Relaxed surfaces of Ir3O7 (P21/c)

Miller indices refer to the conventional cell with roughly a = 17.8 Å, b = 4.6 Å, c = 5.4 Å, beta = 101.9°. A slab's termination, or an adsorbate's site, needn't be the most stable one. Unless it was free, the lattice is the bulk crystal's, which may come from another functional.

A (100) slab (12 Ir and 28 O atoms, net moment 4.8 μB), relaxed in r2SCAN:
40
Lattice="4.5716 0 0 0 5.42 0 0 0 30.8767" pbc="T T F"
O 0.952 0.738 7.466
O 1.333 3.448 7.466
O 3.69 2.4 8.301
O 3.168 5.11 8.301
Ir 4.549 0.789 8.932
Ir 2.308 3.499 8.932
O 1.403 1.945 9.8
O 0.883 4.655 9.8
O 3.713 0.675 10.805
O 3.145 3.385 10.805
Ir 2.286 1.76 11.584
Ir 0 4.47 11.584
O 1.425 0.146 12.367
O 0.861 2.856 12.367
O 3.146 1.552 13.369
O 3.712 4.262 13.369
Ir 4.571 2.643 14.152
Ir 2.287 5.353 14.152
O 0.861 1.027 14.937
O 1.425 3.737 14.937
O 3.711 2.428 15.939
O 3.147 5.138 15.939
Ir 0.001 0.812 16.725
Ir 2.285 3.522 16.725
O 1.426 1.903 17.508
O 0.86 4.613 17.508
O 3.711 0.599 18.51
O 3.147 3.309 18.51
Ir 2.286 1.695 19.292
Ir 0 4.405 19.292
O 1.427 0.07 20.072
O 0.859 2.78 20.072
O 3.168 1.511 21.077
O 3.689 4.221 21.077
Ir 0.022 2.666 21.944
Ir 2.263 5.376 21.944
O 0.882 1.055 22.576
O 1.404 3.765 22.576
O 3.238 0.007 23.411
O 3.619 2.717 23.411

A (100) slab with H2O added as an adsorbate (2 H, 24 Ir and 57 O atoms, net moment 9.4 μB), relaxed in r2SCAN with the first 40 atoms held:
83
Lattice="4.5716 5.42 0 -4.5716 5.42 0 0 0 30.8767" pbc="T T F"
O 1.333 3.448 6.216
O -3.619 6.158 6.216
O 0.952 6.158 6.216
O 1.333 8.868 6.216
O -0.882 2.4 7.051
O -1.404 5.11 7.051
O 3.168 5.11 7.051
O -0.882 7.82 7.051
Ir -0.022 0.789 7.682
Ir -2.263 3.499 7.682
Ir 2.308 3.499 7.682
Ir -0.022 6.209 7.682
O 1.403 1.945 8.55
O -3.689 4.655 8.55
O 0.883 4.655 8.55
O 1.403 7.365 8.55
O -1.427 3.385 9.555
O -0.859 6.095 9.555
O 3.713 6.095 9.555
O -1.427 8.805 9.555
Ir 0 4.47 10.334
Ir -2.286 7.18 10.334
Ir 2.286 7.18 10.334
Ir 0 9.89 10.334
O 0.861 2.856 11.117
O -3.147 5.566 11.117
O 1.425 5.566 11.117
O 0.861 8.276 11.117
O -0.86 4.262 12.119
O -1.426 6.972 12.119
O 3.146 6.972 12.119
O -0.86 9.682 12.119
Ir -0.001 2.643 12.902
Ir -2.285 5.353 12.902
Ir 2.287 5.353 12.902
Ir -0.001 8.063 12.902
O 0.861 1.027 13.687
O -3.147 3.737 13.687
O 1.425 3.737 13.687
O 0.861 6.447 13.687
O -0.859 2.429 14.689
O -1.426 5.139 14.69
O 3.145 5.14 14.69
O -0.86 7.85 14.69
Ir 0.001 0.812 15.475
Ir -2.287 3.522 15.474
Ir 2.285 3.522 15.475
Ir 0.001 6.233 15.474
O 1.429 1.901 16.256
O -3.716 4.61 16.255
O 0.857 4.612 16.256
O 1.428 7.322 16.255
O -1.427 3.31 17.26
O -0.857 6.024 17.261
O 3.713 6.02 17.262
O -1.43 8.733 17.264
Ir -0.001 4.406 18.041
Ir -2.286 7.115 18.042
Ir 2.284 7.114 18.042
Ir 0.001 9.823 18.041
O 0.847 2.774 18.815
O -3.125 5.475 18.806
O 1.428 5.487 18.822
O 0.86 8.198 18.822
O -0.88 4.229 19.831
O -1.41 6.937 19.831
O 3.154 6.932 19.83
O -0.873 9.641 19.83
Ir 0.014 2.664 20.692
Ir -2.309 5.374 20.69
Ir 2.259 5.365 20.69
Ir 0.028 8.08 20.692
O 0.847 1.023 21.261
O 1.421 3.739 21.308
O -3.167 3.763 21.341
O 0.876 6.464 21.328
O -0.949 2.735 22.162
O 3.223 5.425 22.173
O -1.375 5.452 22.183
O -0.931 8.141 22.173
H 0.41 0.677 23.728
O 1.104 1.331 23.874
H -2.648 6.242 23.9

A (100) slab with NH3 added as an adsorbate (3 H, 24 Ir, 1 N and 56 O atoms, net moment 8.8 μB), relaxed in r2SCAN with the first 40 atoms held:
84
Lattice="4.5716 5.42 0 -4.5716 5.42 0 0 0 30.8767" pbc="T T F"
O 1.333 3.448 6.216
O -3.619 6.158 6.216
O 0.952 6.158 6.216
O 1.333 8.868 6.216
O -0.882 2.4 7.051
O -1.404 5.11 7.051
O 3.168 5.11 7.051
O -0.882 7.82 7.051
Ir -0.022 0.789 7.682
Ir -2.263 3.499 7.682
Ir 2.308 3.499 7.682
Ir -0.022 6.209 7.682
O 1.403 1.945 8.55
O -3.689 4.655 8.55
O 0.883 4.655 8.55
O 1.403 7.365 8.55
O -1.427 3.385 9.555
O -0.859 6.095 9.555
O 3.713 6.095 9.555
O -1.427 8.805 9.555
Ir 0 4.47 10.334
Ir -2.286 7.18 10.334
Ir 2.286 7.18 10.334
Ir 0 9.89 10.334
O 0.861 2.856 11.117
O -3.147 5.566 11.117
O 1.425 5.566 11.117
O 0.861 8.276 11.117
O -0.86 4.262 12.119
O -1.426 6.972 12.119
O 3.146 6.972 12.119
O -0.86 9.682 12.119
Ir -0.001 2.643 12.902
Ir -2.285 5.353 12.902
Ir 2.287 5.353 12.902
Ir -0.001 8.063 12.902
O 0.861 1.027 13.687
O -3.147 3.737 13.687
O 1.425 3.737 13.687
O 0.861 6.447 13.687
O -0.861 2.429 14.689
O -1.425 5.139 14.689
O 3.146 5.138 14.689
O -0.859 7.849 14.688
Ir -0.001 0.812 15.474
Ir -2.285 3.522 15.477
Ir 2.285 3.523 15.472
Ir 0.003 6.231 15.476
O 1.422 1.907 16.251
O -3.715 4.612 16.256
O 0.86 4.613 16.26
O 1.429 7.322 16.263
O -1.423 3.31 17.265
O -0.859 6.018 17.257
O 3.709 6.018 17.26
O -1.423 8.727 17.258
Ir -2.284 7.117 18.03
Ir -0.005 9.821 18.043
Ir 0.003 4.404 18.052
Ir 2.291 7.116 18.05
O 0.867 2.785 18.833
O -3.15 5.496 18.794
O 1.433 5.491 18.831
O 0.862 8.199 18.828
O -0.881 4.22 19.845
O -1.404 6.896 19.808
O 3.177 6.929 19.841
O -0.887 9.62 19.829
Ir -2.348 5.34 20.6
Ir 0.037 2.661 20.705
Ir 2.275 5.364 20.692
Ir -0.006 8.033 20.673
O 0.873 6.439 21.329
O 1.388 9.179 21.339
O 1.425 3.756 21.355
O -3.605 6.502 21.366
O -0.902 2.693 22.217
O 3.253 5.433 22.171
O -0.911 8.12 22.2
O -1.423 5.365 22.376
H -2.849 4.098 22.844
N -2.316 4.879 23.341
H -2.961 5.631 23.603
H -1.765 4.542 24.126
